Relaxed structures: monolayer WSSe (Se side down) on Ta(111)

The learned potential PET-MAD placed the sheet on the contact. DFT then relaxed the sheet and the contact's outer planes.

The sheet on a slab of the contact (S19Se19Ta72W19), relaxed in r2SCAN+rVV10:
129
Lattice="-1.6165 -13.9993 0 11.3155 -8.3996 0 0 0 25.6859" pbc="T T F"
Ta 8.621 -19.91 7.049
Ta 4.849 -17.11 7.049
Ta 9.16 -15.244 7.049
Ta 1.078 -14.31 7.049
Ta 5.388 -12.444 7.049
Ta 9.699 -10.577 7.049
Ta 1.616 -9.644 7.049
Ta 5.927 -7.777 7.049
Ta 2.155 -4.978 7.049
Ta 6.466 -14.933 7.739
Ta 2.694 -12.133 7.739
Ta 7.005 -10.266 7.739
Ta -1.078 -9.333 7.739
Ta 3.233 -7.466 7.739
Ta 7.544 -5.6 7.739
Ta -0.539 -4.666 7.739
Ta 3.772 -2.8 7.739
Ta 0 0 7.739
Ta 7.544 -17.421 8.531
Ta 3.772 -14.621 8.531
Ta 8.082 -12.755 8.531
Ta 0 -11.822 8.531
Ta 4.311 -9.955 8.531
Ta 8.621 -8.088 8.531
Ta 0.539 -7.155 8.531
Ta 4.849 -5.289 8.531
Ta 1.078 -2.489 8.531
Ta 8.621 -19.91 9.628
Ta 4.849 -17.11 9.628
Ta 9.16 -15.244 9.628
Ta 1.078 -14.31 9.628
Ta 5.388 -12.444 9.628
Ta 9.699 -10.577 9.628
Ta 1.616 -9.644 9.628
Ta 5.927 -7.777 9.628
Ta 2.155 -4.978 9.628
Ta 6.466 -14.933 10.455
Ta 2.694 -12.133 10.455
Ta 7.005 -10.266 10.455
Ta -1.078 -9.333 10.455
Ta 3.233 -7.466 10.455
Ta 7.544 -5.6 10.455
Ta -0.539 -4.666 10.455
Ta 3.772 -2.8 10.455
Ta 0 0 10.455
Ta 7.544 -17.421 11.514
Ta 3.772 -14.621 11.514
Ta 8.082 -12.755 11.514
Ta 0 -11.822 11.514
Ta 4.311 -9.955 11.514
Ta 8.621 -8.088 11.514
Ta 0.539 -7.155 11.514
Ta 4.849 -5.289 11.514
Ta 1.078 -2.489 11.514
Ta 8.617 -19.908 12.402
Ta 4.854 -17.116 12.365
Ta 9.147 -15.242 12.353
Ta 1.078 -14.33 12.406
Ta 5.387 -12.438 12.419
Ta 9.703 -10.571 12.35
Ta 1.622 -9.638 12.418
Ta 5.943 -7.759 12.378
Ta 2.15 -4.986 12.376
Ta 2.675 -12.127 13.022
Ta 10.233 -17.737 13.056
Ta 6.453 -14.893 13.108
Ta -1.578 -14.021 13.074
Ta 10.731 -13.087 13.105
Ta 7.026 -10.215 13.073
Ta 3.222 -7.468 13.071
Ta 3.788 -2.852 13.1
Ta 5.952 -19.581 13.178
Se 7.851 -20.589 15.253
Se 6.137 -17.786 15.345
Se 1.345 -14.945 15.303
Se 6.121 -12.204 15.295
Se 1.339 -9.431 15.3
Se 6.132 -6.642 15.32
Se 1.33 -3.854 15.325
Se 4.597 -15.028 15.407
Se 7.813 -15.03 15.418
Se -0.308 -12.215 15.408
Se 9.441 -12.218 15.383
Se 4.57 -9.388 15.4
Se 7.788 -9.399 15.426
Se 11.018 -9.427 15.443
Se -0.306 -6.563 15.382
Se 4.575 -3.789 15.434
Se 9.387 -17.811 15.472
Se 2.967 -12.202 15.534
Se 2.928 -6.573 15.472
W 6.184 -19.691 17.077
W 9.391 -19.71 17.131
W 4.579 -16.872 17.139
W 7.747 -16.894 17.131
W -0.257 -14.07 17.132
W 2.962 -14.128 17.135
W 9.417 -14.073 17.142
W 6.179 -14.042 17.134
W 7.773 -11.313 17.09
W 1.273 -11.248 17.138
W 2.932 -8.507 17.132
W 6.162 -8.452 17.129
W -0.246 -8.447 17.105
W 9.399 -8.419 17.097
W 4.595 -5.663 17.124
W 1.293 -5.642 17.147
W -0.261 -2.909 17.12
W 2.902 -2.844 17.099
W 4.615 -11.231 17.15
S 7.766 -20.596 18.644
S 6.166 -17.855 18.649
S 9.42 -17.801 18.625
S 2.945 -12.206 18.634
S 9.407 -12.193 18.642
S 7.802 -9.419 18.613
S 11.011 -9.401 18.62
S 2.951 -6.602 18.636
S 6.201 -6.591 18.641
S 4.537 -3.787 18.634
S 1.335 -15.015 18.657
S 4.587 -15.007 18.673
S 7.784 -15.019 18.651
S -0.304 -12.217 18.678
S 6.194 -12.196 18.668
S 1.315 -9.399 18.662
S 4.562 -9.38 18.682
S -0.296 -6.611 18.672
S 1.341 -3.793 18.67

The sheet on a slab of the contact (S19Se19Ta81W19), relaxed in r2SCAN+rVV10:
138
Lattice="-1.6165 -13.9993 0 11.3155 -8.3996 0 0 0 26.6679" pbc="T T F"
Ta 7.544 -17.421 7.043
Ta 3.772 -14.621 7.043
Ta 8.082 -12.755 7.043
Ta 0 -11.822 7.043
Ta 4.311 -9.955 7.043
Ta 8.621 -8.088 7.043
Ta 0.539 -7.155 7.043
Ta 4.849 -5.289 7.043
Ta 1.078 -2.489 7.043
Ta 8.621 -19.91 7.787
Ta 4.849 -17.11 7.787
Ta 9.16 -15.244 7.787
Ta 1.078 -14.31 7.787
Ta 5.388 -12.444 7.787
Ta 9.699 -10.577 7.787
Ta 1.616 -9.644 7.787
Ta 5.927 -7.777 7.787
Ta 2.155 -4.978 7.787
Ta 6.466 -14.933 8.52
Ta 2.694 -12.133 8.52
Ta 7.005 -10.266 8.52
Ta -1.078 -9.333 8.52
Ta 3.233 -7.466 8.52
Ta 7.544 -5.6 8.52
Ta -0.539 -4.666 8.52
Ta 3.772 -2.8 8.52
Ta 0 0 8.52
Ta 7.544 -17.421 9.637
Ta 3.772 -14.621 9.637
Ta 8.082 -12.755 9.637
Ta 0 -11.822 9.637
Ta 4.311 -9.955 9.637
Ta 8.621 -8.088 9.637
Ta 0.539 -7.155 9.637
Ta 4.849 -5.289 9.637
Ta 1.078 -2.489 9.637
Ta 8.621 -19.91 10.512
Ta 4.849 -17.11 10.512
Ta 9.16 -15.244 10.512
Ta 1.078 -14.31 10.512
Ta 5.388 -12.444 10.512
Ta 9.699 -10.577 10.512
Ta 1.616 -9.644 10.512
Ta 5.927 -7.777 10.512
Ta 2.155 -4.978 10.512
Ta 6.466 -14.933 11.374
Ta 2.694 -12.133 11.374
Ta 7.005 -10.266 11.374
Ta -1.078 -9.333 11.374
Ta 3.233 -7.466 11.374
Ta 7.544 -5.6 11.374
Ta -0.539 -4.666 11.374
Ta 3.772 -2.8 11.374
Ta 0 0 11.374
Ta 7.544 -17.421 12.492
Ta 3.772 -14.621 12.492
Ta 8.082 -12.755 12.492
Ta 0 -11.822 12.492
Ta 4.311 -9.955 12.492
Ta 8.621 -8.088 12.492
Ta 0.539 -7.155 12.492
Ta 4.849 -5.289 12.492
Ta 1.078 -2.489 12.492
Ta 8.604 -19.91 13.293
Ta 4.855 -17.117 13.259
Ta 9.162 -15.247 13.253
Ta 1.076 -14.323 13.3
Ta 5.393 -12.455 13.317
Ta 9.696 -10.574 13.251
Ta 1.619 -9.631 13.33
Ta 5.936 -7.768 13.263
Ta 2.161 -4.971 13.27
Ta 10.225 -17.767 13.996
Ta 2.194 -16.824 14.029
Ta 6.495 -14.926 14.034
Ta 10.75 -13.072 14.029
Ta 2.681 -12.118 13.969
Ta 7.001 -10.23 14.009
Ta 3.224 -7.448 14.001
Ta 0.024 -0.023 14.01
Ta 7.527 -5.59 14.066
Se 7.838 -20.629 16.307
Se 1.361 -15.012 16.324
Se 6.151 -12.237 16.308
Se 1.352 -9.469 16.287
Se 1.332 -3.882 16.342
Se 6.158 -17.858 16.362
Se 9.4 -17.859 16.44
Se 4.612 -15.07 16.385
Se 7.811 -15.066 16.401
Se -0.298 -12.261 16.385
Se 9.456 -12.268 16.372
Se 11.038 -9.458 16.416
Se 4.588 -9.434 16.38
Se 7.8 -9.443 16.4
Se 6.181 -6.656 16.351
Se -0.283 -6.609 16.366
Se 2.948 -6.618 16.444
Se 4.579 -3.823 16.404
Se 2.984 -12.255 16.489
W 6.202 -19.728 18.106
W 9.413 -19.748 18.119
W 4.588 -16.914 18.119
W 7.767 -16.932 18.115
W 2.979 -14.165 18.117
W -0.247 -14.111 18.115
W 6.188 -14.088 18.117
W 9.434 -14.122 18.118
W 1.298 -11.296 18.106
W 4.621 -11.279 18.128
W 7.798 -11.343 18.079
W -0.241 -8.494 18.083
W 2.951 -8.546 18.105
W 6.178 -8.501 18.112
W 9.418 -8.478 18.092
W 1.311 -5.69 18.127
W 4.602 -5.699 18.109
W -0.262 -2.941 18.108
W 2.927 -2.898 18.096
S 7.8 -20.651 19.647
S 6.183 -17.873 19.649
S 9.435 -17.842 19.61
S 1.351 -15.056 19.642
S 7.799 -15.056 19.633
S 2.958 -12.247 19.612
S 6.208 -12.234 19.647
S 9.42 -12.245 19.629
S 7.813 -9.46 19.606
S 1.332 -9.446 19.631
S 11.033 -9.444 19.614
S 2.964 -6.649 19.617
S 6.199 -6.641 19.639
S 4.558 -3.833 19.628
S 4.598 -15.05 19.656
S -0.278 -12.256 19.655
S 4.573 -9.428 19.659
S -0.279 -6.658 19.65
S 1.343 -3.839 19.654
